Relaxed point defects in InSb3Al2 (P63mc)

Each is one defect in a periodic cell, named by the atoms that it adds and removes. Nearby atoms may have rearranged, and its site needn't be the most stable one. Unless it was free, the lattice is the bulk crystal's, which may come from another functional.

One interstitial H atom (Al28HIn14Sb42, charge +1), loosely relaxed in r2SCAN+rVV10:
85
Lattice="8.8652 7.6775 0 11.0815 -3.8387 0 4.4326 0 -21.7937" pbc="T T T"
In 8.899 0.004 -21.766
In 13.274 -0.033 -21.768
In 17.789 -0.012 -21.763
In 11.115 3.782 -21.766
In 15.501 3.767 -21.764
In 19.925 3.842 -21.765
H 4.425 -0.062 -20.409
Sb 13.292 -0.019 -18.952
Sb 17.752 -0.024 -18.95
Sb 11.088 3.795 -18.951
Sb 19.94 3.823 -18.95
Sb 8.885 -0.022 -18.95
Sb 15.515 3.792 -18.949
Sb 4.439 -0.038 -18.638
Al 11.091 -1.294 -18.086
Al 15.52 -1.21 -18.069
Al 8.872 2.539 -18.085
Al 13.3 2.543 -18.084
Al 17.736 2.543 -18.098
Al 11.004 6.332 -18.055
Al 15.602 6.331 -18.058
Sb 11.087 -1.298 -15.424
Sb 15.519 -1.296 -15.41
Sb 8.873 2.538 -15.424
Sb 13.301 2.535 -15.423
Sb 17.731 2.538 -15.433
Sb 11.078 6.371 -15.398
Sb 15.531 6.371 -15.4
Al 13.295 -2.567 -14.577
Al 6.659 1.273 -14.576
Al 11.084 1.268 -14.578
Al 15.518 1.277 -14.574
Al 19.934 1.264 -14.569
Al 13.303 5.1 -14.576
Al 17.749 5.098 -14.568
Sb 13.285 -2.579 -11.933
Sb 6.64 1.263 -11.931
Sb 11.065 1.266 -11.934
Sb 15.505 1.261 -11.932
Sb 8.846 5.099 -11.928
Sb 13.292 5.103 -11.933
Sb 17.728 5.097 -11.926
In 4.423 -0.005 -10.884
In 8.854 -0.012 -10.882
In 13.282 -0.008 -10.894
In 6.635 3.828 -10.872
In 11.07 3.835 -10.891
In 15.508 3.83 -10.887
In 19.94 3.825 -10.873
Sb 4.426 -0.009 -8.067
Sb 8.857 -0.007 -8.064
Sb 13.284 -0.015 -8.077
Sb 6.64 3.829 -8.057
Sb 11.074 3.837 -8.074
Sb 15.516 3.827 -8.072
Sb 19.942 3.829 -8.055
Al 11.076 1.269 -7.254
Al 15.496 1.256 -7.251
Al 13.3 5.094 -7.254
Al 13.294 -2.58 -7.23
Al 6.641 1.259 -7.234
Al 8.858 5.098 -7.231
Al 17.727 5.102 -7.233
Sb 8.867 -2.57 -4.556
Sb 13.296 -2.575 -4.554
Sb 6.646 1.264 -4.56
Sb 11.078 1.29 -4.584
Sb 15.49 1.253 -4.581
Sb 8.86 5.106 -4.554
Sb 13.317 5.093 -4.584
Al 11.083 -1.269 -3.756
Al 17.7 2.523 -3.759
Al 11.109 6.356 -3.756
Al 6.652 -1.302 -3.725
Al 4.433 2.532 -3.723
Al 8.86 2.536 -3.725
Al 13.295 2.536 -3.713
Sb 6.652 -1.297 -1.065
Sb 11.104 -1.172 -1.091
Sb 4.457 2.549 -1.062
Sb 8.871 2.523 -1.065
Sb 17.639 2.488 -1.094
Sb 11.2 6.313 -1.092
Sb 13.301 2.547 -1.05
In 19.964 3.817 -0.616

One interstitial H atom (Al28HIn14Sb42, charge -1), relaxed in r2SCAN+rVV10:
85
Lattice="8.8652 7.6775 0 11.0815 -3.8387 0 4.4326 0 -21.7937" pbc="T T T"
In 13.304 -0.025 -21.769
In 15.507 3.801 -21.783
In 11.095 3.777 -21.651
Sb 4.499 0.047 -18.99
Sb 17.785 0.043 -19.006
Sb 8.849 0.084 -18.999
Sb 15.498 3.841 -18.96
Sb 19.879 3.903 -18.99
Sb 13.305 0.015 -18.947
Sb 11.102 4.082 -18.859
Al 11.028 -1.215 -18.165
Al 15.59 -1.226 -18.164
Al 8.941 2.654 -18.151
Al 13.23 2.609 -18.148
Al 17.719 2.582 -18.135
Al 15.542 6.416 -18.137
Al 22.163 3.163 -17.815
H 13.286 -2.899 -16.985
Sb 11.023 -1.281 -15.496
Sb 15.594 -1.305 -15.497
Sb 8.859 2.501 -15.467
Sb 13.329 2.473 -15.464
Sb 17.741 2.527 -15.456
Sb 15.509 6.344 -15.459
Sb 11.093 6.167 -15.306
Al 13.301 -2.672 -15.202
Al 6.665 1.228 -14.603
Al 15.539 1.229 -14.603
Al 11.086 1.26 -14.6
Al 8.815 5.027 -14.555
Al 13.36 5.003 -14.56
Al 17.724 5.092 -14.603
Sb 13.295 -2.565 -12.275
Sb 11.082 1.243 -11.947
Sb 15.481 1.25 -11.946
Sb 6.63 1.252 -11.948
Sb 8.841 5.101 -11.91
Sb 13.327 5.101 -11.914
Sb 17.743 5.067 -11.946
In 4.326 0.049 -10.97
In 20.056 3.886 -10.963
In 13.282 -0.124 -10.944
In 8.849 -0.027 -10.921
In 17.704 -0.013 -10.892
In 11.085 3.818 -10.92
In 15.53 3.809 -10.87
Sb 4.407 0.002 -8.122
Sb 8.855 -0.016 -8.09
Sb 13.288 -0.027 -8.103
Sb 6.638 3.825 -8.069
Sb 11.077 3.82 -8.087
Sb 15.515 3.825 -8.053
Sb 19.957 3.835 -8.116
Al 6.632 1.249 -7.255
Al 8.863 5.104 -7.256
Al 13.287 5.111 -7.254
Al 13.29 -2.581 -7.217
Al 11.076 1.249 -7.247
Al 15.497 1.248 -7.239
Al 17.742 5.094 -7.238
Sb 8.871 -2.576 -4.559
Sb 6.644 1.257 -4.581
Sb 11.073 1.266 -4.569
Sb 15.505 1.263 -4.567
Sb 8.858 5.105 -4.579
Sb 13.293 5.112 -4.575
Sb 13.298 -2.571 -4.544
Al 6.651 -1.305 -3.708
Al 11.081 -1.298 -3.696
Al 4.443 2.538 -3.708
Al 8.854 2.538 -3.711
Al 13.29 2.542 -3.721
Al 17.726 2.531 -3.708
Al 11.074 6.371 -3.711
Sb 6.656 -1.302 -1.054
Sb 4.474 2.547 -1.059
Sb 8.85 2.541 -1.052
Sb 17.723 2.477 -1.055
Sb 13.294 2.552 -1.072
Sb 11.066 6.369 -1.061
Sb 11.088 -1.3 -1.045
In 4.416 -0.029 -0.019
In 13.329 -0.024 -0.026
In 15.531 3.798 -0.012
In 8.835 7.636 -0.01

One interstitial H atom (Al28HIn14Sb42, atomic moments summing to 0.4 μB), loosely relaxed in r2SCAN+rVV10:
85
Lattice="8.8652 7.6775 0 11.0815 -3.8387 0 4.4326 0 -21.7937" pbc="T T T"
In 8.873 -0.021 -21.787
In 13.301 -0.04 -21.786
In 17.751 -0.025 -21.781
In 11.097 3.809 -21.786
In 15.508 3.799 -21.787
In 19.946 3.818 -21.787
H 4.451 -0.032 -20.373
Sb 8.872 -0.031 -18.962
Sb 13.3 -0.023 -18.961
Sb 17.74 -0.027 -18.956
Sb 11.082 3.813 -18.962
Sb 15.516 3.802 -18.962
Sb 19.95 3.813 -18.963
Sb 4.443 -0.023 -18.408
Al 11.088 -1.297 -18.114
Al 8.87 2.537 -18.111
Al 13.296 2.545 -18.113
Al 17.737 2.542 -18.114
Al 15.519 -1.223 -18.039
Al 11.023 6.347 -18.041
Al 15.584 6.339 -18.035
Sb 11.089 -1.307 -15.443
Sb 15.514 -1.269 -15.384
Sb 8.862 2.523 -15.442
Sb 13.296 2.539 -15.442
Sb 17.733 2.532 -15.44
Sb 15.555 6.345 -15.381
Sb 11.051 6.351 -15.388
Al 13.297 -2.579 -14.595
Al 6.647 1.257 -14.596
Al 11.08 1.261 -14.6
Al 15.51 1.295 -14.563
Al 8.84 5.083 -14.56
Al 13.298 5.103 -14.595
Al 17.766 5.081 -14.553
Sb 11.065 1.266 -11.951
Sb 13.288 -2.581 -11.945
Sb 6.644 1.263 -11.945
Sb 15.506 1.276 -11.923
Sb 8.839 5.095 -11.919
Sb 13.296 5.103 -11.946
Sb 17.751 5.093 -11.914
In 4.428 -0.004 -10.894
In 8.856 -0.007 -10.888
In 13.28 -0.008 -10.908
In 6.629 3.822 -10.87
In 11.076 3.836 -10.903
In 15.515 3.843 -10.886
In 19.957 3.82 -10.858
Sb 4.429 -0.007 -8.075
Sb 8.857 -0.001 -8.069
Sb 13.28 -0.012 -8.09
Sb 6.638 3.829 -8.055
Sb 11.079 3.842 -8.087
Sb 15.519 3.829 -8.075
Sb 19.946 3.83 -8.045
Al 11.077 1.279 -7.256
Al 15.49 1.256 -7.254
Al 13.307 5.096 -7.256
Al 13.3 -2.574 -7.229
Al 6.641 1.26 -7.226
Al 8.86 5.095 -7.229
Al 17.726 5.107 -7.23
Sb 8.869 -2.566 -4.56
Sb 13.301 -2.57 -4.56
Sb 6.646 1.265 -4.553
Sb 11.078 1.299 -4.593
Sb 15.487 1.253 -4.592
Sb 8.861 5.106 -4.56
Sb 13.324 5.091 -4.595
Al 11.086 -1.262 -3.763
Al 17.7 2.525 -3.768
Al 11.114 6.358 -3.77
Al 6.654 -1.303 -3.713
Al 4.433 2.536 -3.711
Al 8.863 2.54 -3.713
Al 13.297 2.538 -3.712
Sb 6.654 -1.299 -1.054
Sb 11.097 -1.215 -1.126
Sb 4.445 2.543 -1.052
Sb 8.866 2.529 -1.055
Sb 13.299 2.542 -1.05
Sb 17.662 2.501 -1.131
Sb 11.167 6.329 -1.136
In 19.96 3.807 -0.426
